Relaxed structures from a DFT study of CF2 adsorbed on bare TiN(100)

They can include metastable forms and reference structures, such as a clean host or a free molecule. Learned potentials proposed many of the starting structures, and made any amorphous part.

A slab (CF2N52Ti52), relaxed in rev-vdW-DF2 with the first 52 atoms held:
107
Lattice="10.7851 0 0 0 10.7851 0 0 0 23.0322" pbc="T T F"
N 0 0 5.007
Ti 2.074 0.415 5.007
N 4.148 0.829 5.007
Ti 6.222 1.245 5.007
N 8.297 1.659 5.007
Ti 10.37 2.074 5.007
N 1.659 2.489 5.007
Ti 3.733 2.904 5.007
N 5.807 3.319 5.007
Ti 7.881 3.733 5.007
N 9.955 4.148 5.007
Ti 1.245 4.563 5.007
N 3.319 4.978 5.007
Ti 5.393 5.393 5.007
N 7.466 5.807 5.007
Ti 9.54 6.222 5.007
N 0.829 6.637 5.007
Ti 2.904 7.052 5.007
N 4.978 7.466 5.007
Ti 7.052 7.881 5.007
N 9.126 8.297 5.007
Ti 0.415 8.711 5.007
N 2.489 9.126 5.007
Ti 4.563 9.54 5.007
N 6.637 9.955 5.007
Ti 8.711 10.37 5.007
Ti 0 0 7.122
N 2.074 0.415 7.122
Ti 4.148 0.829 7.122
N 6.222 1.245 7.122
Ti 8.297 1.659 7.122
N 10.37 2.074 7.122
Ti 1.659 2.489 7.122
N 3.733 2.904 7.122
Ti 5.807 3.319 7.122
N 7.881 3.733 7.122
Ti 9.955 4.148 7.122
N 1.245 4.563 7.122
Ti 3.319 4.978 7.122
N 5.393 5.393 7.122
Ti 7.466 5.807 7.122
N 9.54 6.222 7.122
Ti 0.829 6.637 7.122
N 2.904 7.052 7.122
Ti 4.978 7.466 7.122
N 7.052 7.881 7.122
Ti 9.126 8.297 7.122
N 0.415 8.711 7.122
Ti 2.489 9.126 7.122
N 4.563 9.54 7.122
Ti 6.637 9.955 7.122
N 8.711 10.37 7.122
N 10.782 0.002 9.248
Ti 2.082 0.406 9.239
Ti 6.223 1.23 9.241
N 8.296 1.66 9.249
Ti 10.37 2.082 9.222
N 1.658 2.488 9.246
Ti 3.729 2.899 9.232
N 5.809 3.317 9.246
Ti 7.891 3.735 9.223
N 9.956 4.149 9.245
Ti 1.234 4.564 9.22
Ti 5.397 5.387 9.204
N 7.467 5.809 9.248
Ti 9.541 6.215 9.22
N 0.833 6.639 9.248
Ti 2.917 7.066 9.243
Ti 7.032 7.885 9.244
N 9.126 8.295 9.249
Ti 0.424 8.713 9.233
Ti 4.564 9.532 9.219
Ti 8.703 10.373 9.232
N 4.15 0.828 9.251
N 3.317 4.976 9.25
N 4.976 7.463 9.27
N 2.489 9.127 9.266
N 6.638 9.954 9.266
Ti 10.761 0.012 11.242
Ti 4.133 0.947 11.239
Ti 8.294 1.68 11.242
Ti 1.645 2.489 11.239
Ti 5.817 3.332 11.236
Ti 9.957 4.151 11.242
Ti 3.305 4.954 11.241
Ti 7.486 5.805 11.239
Ti 0.831 6.624 11.239
Ti 9.147 8.284 11.239
Ti 4.994 7.341 11.322
Ti 2.366 9.124 11.283
Ti 6.756 9.983 11.283
N 2.07 0.429 11.385
N 6.223 1.254 11.388
N 10.37 2.084 11.389
N 3.726 2.919 11.407
N 7.889 3.733 11.391
N 1.236 4.564 11.389
N 5.4 5.38 11.403
N 9.539 6.214 11.389
N 2.889 7.041 11.367
N 7.068 7.875 11.367
N 0.402 8.707 11.414
N 4.552 9.589 11.449
N 8.724 10.381 11.412
C 4.678 8.95 12.673
F 3.463 9.209 13.453
F 5.703 9.65 13.454

A slab (CF2N52Ti52), relaxed in vdW-DF2 with the first 52 atoms held:
107
Lattice="11.0371 0 0 0 11.0371 0 0 0 23.5704" pbc="T T F"
N 0 0 5.124
Ti 2.122 0.424 5.124
N 4.245 0.849 5.124
Ti 6.367 1.274 5.124
N 8.491 1.698 5.124
Ti 10.613 2.122 5.124
N 1.698 2.547 5.124
Ti 3.821 2.972 5.124
N 5.943 3.396 5.124
Ti 8.065 3.821 5.124
N 10.188 4.245 5.124
Ti 1.274 4.67 5.124
N 3.396 5.094 5.124
Ti 5.519 5.519 5.124
N 7.641 5.943 5.124
Ti 9.763 6.367 5.124
N 0.849 6.792 5.124
Ti 2.972 7.217 5.124
N 5.094 7.641 5.124
Ti 7.217 8.065 5.124
N 9.339 8.491 5.124
Ti 0.424 8.915 5.124
N 2.547 9.339 5.124
Ti 4.67 9.763 5.124
N 6.792 10.188 5.124
Ti 8.915 10.613 5.124
Ti 0 0 7.288
N 2.122 0.424 7.288
Ti 4.245 0.849 7.288
N 6.367 1.274 7.288
Ti 8.491 1.698 7.288
N 10.613 2.122 7.288
Ti 1.698 2.547 7.288
N 3.821 2.972 7.288
Ti 5.943 3.396 7.288
N 8.065 3.821 7.288
Ti 10.188 4.245 7.288
N 1.274 4.67 7.288
Ti 3.396 5.094 7.288
N 5.519 5.519 7.288
Ti 7.641 5.943 7.288
N 9.763 6.367 7.288
Ti 0.849 6.792 7.288
N 2.972 7.217 7.288
Ti 5.094 7.641 7.288
N 7.217 8.065 7.288
Ti 9.339 8.491 7.288
N 0.424 8.915 7.288
Ti 2.547 9.339 7.288
N 4.67 9.763 7.288
Ti 6.792 10.188 7.288
N 8.915 10.613 7.288
Ti 10.611 2.136 9.439
Ti 3.814 2.965 9.448
Ti 8.075 3.814 9.436
Ti 1.269 4.675 9.434
Ti 5.523 5.528 9.435
Ti 9.77 6.351 9.431
Ti 7.194 8.072 9.445
Ti 0.468 8.917 9.428
Ti 8.916 10.614 9.427
N 11.035 0.002 9.472
Ti 2.137 0.383 9.457
N 4.244 0.851 9.489
Ti 6.364 1.254 9.456
N 8.488 1.695 9.474
N 1.697 2.543 9.475
N 5.942 3.397 9.477
N 10.191 4.244 9.467
N 3.396 5.1 9.483
N 7.644 5.942 9.468
N 0.859 6.792 9.471
Ti 2.984 7.264 9.459
N 5.092 7.643 9.525
N 9.352 8.487 9.468
N 2.546 9.341 9.508
Ti 4.658 9.752 9.548
N 6.792 10.186 9.491
Ti 11.008 0.033 11.501
Ti 4.203 0.988 11.524
Ti 8.486 1.715 11.511
Ti 1.666 2.564 11.505
Ti 5.964 3.417 11.51
Ti 10.185 4.242 11.509
Ti 3.392 5.059 11.513
Ti 7.673 5.948 11.497
Ti 0.859 6.752 11.501
N 7.304 8.018 11.546
Ti 9.37 8.468 11.483
N 2.1 0.44 11.623
N 6.371 1.282 11.642
N 10.607 2.13 11.643
N 8.072 3.815 11.645
N 1.266 4.669 11.642
N 9.773 6.354 11.635
N 2.972 7.214 11.636
Ti 5.08 7.531 11.644
N 0.398 8.906 11.599
Ti 6.917 10.193 11.587
N 3.812 2.995 11.667
N 5.528 5.521 11.673
N 4.632 9.839 11.689
N 8.928 10.615 11.659
Ti 2.347 9.329 11.892
C 5.261 9.401 12.825
F 2.269 9.304 13.728
F 4.855 10.084 14.021
